Relaxed structures from a DFT study of AlN (P63mc); wurtzite structure, in tension along [2-1-10]

They can include metastable forms, forms that only their symmetry keeps from distorting, and reference structures, such as a clean host or a free molecule. Many lattices were held, and may come from another functional.

The crystal (AlN), relaxed in r2SCAN with its tensile strain held at 1% and its other strains free:
{"group": "Cmc2_1", "cell": {"a": 3.136, "b": 5.362, "c": 4.966}, "sites": [["Al", "4a", 0, 0.1671, 0.0028], ["N", "4a", 0, 0.1679, 0.6202]]}

The crystal (AlN), relaxed in r2SCAN with its tensile strain held at 2.5% and its other strains free:
{"group": "Cmc2_1", "cell": {"a": 3.182, "b": 5.338, "c": 4.95}, "sites": [["Al", "4a", 0, 0.1676, 0.0035], ["N", "4a", 0, 0.1697, 0.6195]]}

The crystal (AlN), relaxed in r2SCAN with its tensile strain held at 5% and its other strains free:
{"group": "Cmc2_1", "cell": {"a": 3.26, "b": 5.295, "c": 4.921}, "sites": [["Al", "4a", 0, 0.1685, 0.0048], ["N", "4a", 0, 0.1729, 0.6182]]}

The crystal (AlN), relaxed in r2SCAN with its tensile strain held at 7.5% and its other strains free:
{"group": "Cmc2_1", "cell": {"a": 3.338, "b": 5.251, "c": 4.891}, "sites": [["Al", "4a", 0, 0.1691, 0.006], ["N", "4a", 0, 0.1765, 0.617]]}

The crystal (AlN), relaxed in r2SCAN with its tensile strain held at 10% and its other strains free:
{"group": "Cmc2_1", "cell": {"a": 3.415, "b": 5.204, "c": 4.856}, "sites": [["Al", "4a", 0, 0.1702, 0.4926], ["N", "4a", 0, 0.1798, 0.8844]]}

The crystal (AlN), relaxed in r2SCAN with its tensile strain held at 12.5% and its other strains free:
{"group": "Cmc2_1", "cell": {"a": 3.493, "b": 5.152, "c": 4.813}, "sites": [["Al", "4a", 0, 0.1707, 0.009], ["N", "4a", 0, 0.1839, 0.614]]}

The crystal (AlN), relaxed in r2SCAN with its tensile strain held at 15% and its other strains free:
{"group": "Cmc2_1", "cell": {"a": 3.571, "b": 5.099, "c": 4.765}, "sites": [["Al", "4a", 0, 0.1726, 0.0109], ["N", "4a", 0, 0.1872, 0.6121]]}

The crystal (AlN), relaxed in r2SCAN with its tensile strain held at 17.81% and its other strains free:
{"group": "Cmc2_1", "cell": {"a": 3.658, "b": 5.034, "c": 4.637}, "sites": [["Al", "4a", 0, 0.1752, 0.0167], ["N", "4a", 0, 0.1929, 0.6063]]}

The crystal (AlN), relaxed in r2SCAN with its tensile strain held at 17.5% and its other strains free:
{"group": "Cmc2_1", "cell": {"a": 3.648, "b": 5.042, "c": 4.652}, "sites": [["Al", "4a", 0, 0.1748, 0.484], ["N", "4a", 0, 0.1922, 0.893]]}

The crystal (AlN), relaxed in r2SCAN with its tensile strain held at 16.46% and its other strains free:
{"group": "Cmc2_1", "cell": {"a": 3.616, "b": 5.065, "c": 4.707}, "sites": [["Al", "4a", 0, 0.1735, 0.0134], ["N", "4a", 0, 0.1903, 0.6096]]}

The crystal (AlN), relaxed in r2SCAN with its tensile strain held at 17.03% and its other strains free:
{"group": "Cmc2_1", "cell": {"a": 3.634, "b": 5.052, "c": 4.677}, "sites": [["Al", "4a", 0, 0.1742, 0.0148], ["N", "4a", 0, 0.1914, 0.6082]]}

The crystal (AlN), relaxed in PBEsol with its tensile strain held at 1% and its other strains free:
{"group": "Cmc2_1", "cell": {"a": 3.145, "b": 5.378, "c": 4.974}, "sites": [["Al", "4a", 0, 0.1671, 0.003], ["N", "4a", 0, 0.1679, 0.62]]}

The crystal (AlN), relaxed in PBEsol with its tensile strain held at 2.5% and its other strains free:
{"group": "Cmc2_1", "cell": {"a": 3.192, "b": 5.352, "c": 4.957}, "sites": [["Al", "4a", 0, 0.1676, 0.4962], ["N", "4a", 0, 0.1699, 0.8808]]}

The crystal (AlN), relaxed in PBEsol with its tensile strain held at 5% and its other strains free:
{"group": "Cmc2_1", "cell": {"a": 3.27, "b": 5.308, "c": 4.925}, "sites": [["Al", "4a", 0, 0.1686, 0.0052], ["N", "4a", 0, 0.1733, 0.6178]]}

The crystal (AlN), relaxed in PBEsol with its tensile strain held at 7.5% and its other strains free:
{"group": "Cmc2_1", "cell": {"a": 3.348, "b": 5.26, "c": 4.892}, "sites": [["Al", "4a", 0, 0.1693, 0.0067], ["N", "4a", 0, 0.1771, 0.6163]]}

The crystal (AlN), relaxed in PBEsol with its tensile strain held at 10% and its other strains free:
{"group": "Cmc2_1", "cell": {"a": 3.426, "b": 5.21, "c": 4.852}, "sites": [["Al", "4a", 0, 0.1706, 0.0083], ["N", "4a", 0, 0.1807, 0.6147]]}

The crystal (AlN), relaxed in PBEsol with its tensile strain held at 12.5% and its other strains free:
{"group": "Cmc2_1", "cell": {"a": 3.504, "b": 5.153, "c": 4.804}, "sites": [["Al", "4a", 0, 0.1716, 0.4899], ["N", "4a", 0, 0.185, 0.8871]]}

The crystal (AlN), relaxed in PBEsol with its tensile strain held at 15% and its other strains free:
{"group": "Cmc2_1", "cell": {"a": 3.581, "b": 5.092, "c": 4.728}, "sites": [["Al", "4a", 0, 0.1738, 0.0135], ["N", "4a", 0, 0.1895, 0.6095]]}

The crystal (AlN), relaxed in PBEsol with its tensile strain held at 16.57% and its other strains free:
{"group": "Cmc2_1", "cell": {"a": 3.63, "b": 5.053, "c": 4.656}, "sites": [["Al", "4a", 0, 0.1756, 0.4832], ["N", "4a", 0, 0.1925, 0.8938]]}

The crystal (AlN), relaxed in PBEsol with its tensile strain held at 16.25% and its other strains free:
{"group": "Cmc2_1", "cell": {"a": 3.62, "b": 5.064, "c": 4.667}, "sites": [["Al", "4a", 0, 0.1752, 0.4837], ["N", "4a", 0, 0.1918, 0.8933]]}

The crystal (AlN), relaxed in PBEsol with its tensile strain held at 15.71% and its other strains free:
{"group": "Cmc2_1", "cell": {"a": 3.604, "b": 5.077, "c": 4.692}, "sites": [["Al", "4a", 0, 0.1745, 0.0152], ["N", "4a", 0, 0.1908, 0.6078]]}

The crystal (AlN), relaxed in RPBE with its tensile strain held at 1% and its other strains free:
{"group": "Cmc2_1", "cell": {"a": 3.177, "b": 5.433, "c": 5.035}, "sites": [["Al", "4a", 0, 0.167, 0.0027], ["N", "4a", 0, 0.1679, 0.6203]]}

The crystal (AlN), relaxed in RPBE with its tensile strain held at 2.5% and its other strains free:
{"group": "Cmc2_1", "cell": {"a": 3.224, "b": 5.409, "c": 5.02}, "sites": [["Al", "4a", 0, 0.1674, 0.0034], ["N", "4a", 0, 0.1698, 0.6196]]}

The crystal (AlN), relaxed in RPBE with its tensile strain held at 5% and its other strains free:
{"group": "Cmc2_1", "cell": {"a": 3.303, "b": 5.367, "c": 4.991}, "sites": [["Al", "4a", 0, 0.1682, 0.0046], ["N", "4a", 0, 0.173, 0.6184]]}

The crystal (AlN), relaxed in RPBE with its tensile strain held at 7.5% and its other strains free:
{"group": "Cmc2_1", "cell": {"a": 3.382, "b": 5.324, "c": 4.963}, "sites": [["Al", "4a", 0, 0.1687, 0.0058], ["N", "4a", 0, 0.1764, 0.6172]]}

The crystal (AlN), relaxed in RPBE with its tensile strain held at 10% and its other strains free:
{"group": "Cmc2_1", "cell": {"a": 3.46, "b": 5.275, "c": 4.927}, "sites": [["Al", "4a", 0, 0.1695, 0.007], ["N", "4a", 0, 0.1797, 0.616]]}

The crystal (AlN), relaxed in RPBE with its tensile strain held at 12.5% and its other strains free:
{"group": "Cmc2_1", "cell": {"a": 3.539, "b": 5.227, "c": 4.891}, "sites": [["Al", "4a", 0, 0.17, 0.0084], ["N", "4a", 0, 0.1838, 0.6146]]}

The crystal (AlN), relaxed in RPBE with its tensile strain held at 15% and its other strains free:
{"group": "Cmc2_1", "cell": {"a": 3.618, "b": 5.17, "c": 4.842}, "sites": [["Al", "4a", 0, 0.1716, 0.4901], ["N", "4a", 0, 0.1869, 0.8869]]}

The crystal (AlN), relaxed in RPBE with its tensile strain held at 17.5% and its other strains free:
{"group": "Cmc2_1", "cell": {"a": 3.696, "b": 5.11, "c": 4.783}, "sites": [["Al", "4a", 0, 0.173, 0.4878], ["N", "4a", 0, 0.1912, 0.8892]]}

The crystal (AlN), relaxed in RPBE with its tensile strain held at 18.75% and its other strains free:
{"group": "Cmc2_1", "cell": {"a": 3.736, "b": 5.076, "c": 4.742}, "sites": [["Al", "4a", 0, 0.1743, 0.4861], ["N", "4a", 0, 0.1935, 0.8909]]}

The crystal (AlN), relaxed in RPBE with its tensile strain held at 19.38% and its other strains free:
{"group": "Cmc2_1", "cell": {"a": 3.755, "b": 5.058, "c": 4.714}, "sites": [["Al", "4a", 0, 0.1749, 0.4848], ["N", "4a", 0, 0.195, 0.8922]]}

The crystal (AlN), relaxed in RPBE with its tensile strain held at 19.69% and its other strains free:
{"group": "Cmc2_1", "cell": {"a": 3.765, "b": 5.05, "c": 4.689}, "sites": [["Al", "4a", 0, 0.1756, 0.4837], ["N", "4a", 0, 0.1958, 0.8933]]}

The crystal (AlN), relaxed in RPBE with its tensile strain held at 19.38% and its other strains free:
{"group": "Cmc2_1", "cell": {"a": 3.755, "b": 5.071, "c": 4.66}, "sites": [["Al", "4a", 0, 0.1755, 0.482], ["N", "4a", 0, 0.1954, 0.895]]}

The crystal (AlN), relaxed in RPBE with its tensile strain held at 18.36% and its other strains free:
{"group": "Cmc2_1", "cell": {"a": 3.723, "b": 5.092, "c": 4.743}, "sites": [["Al", "4a", 0, 0.1737, 0.0141], ["N", "4a", 0, 0.1932, 0.6089]]}
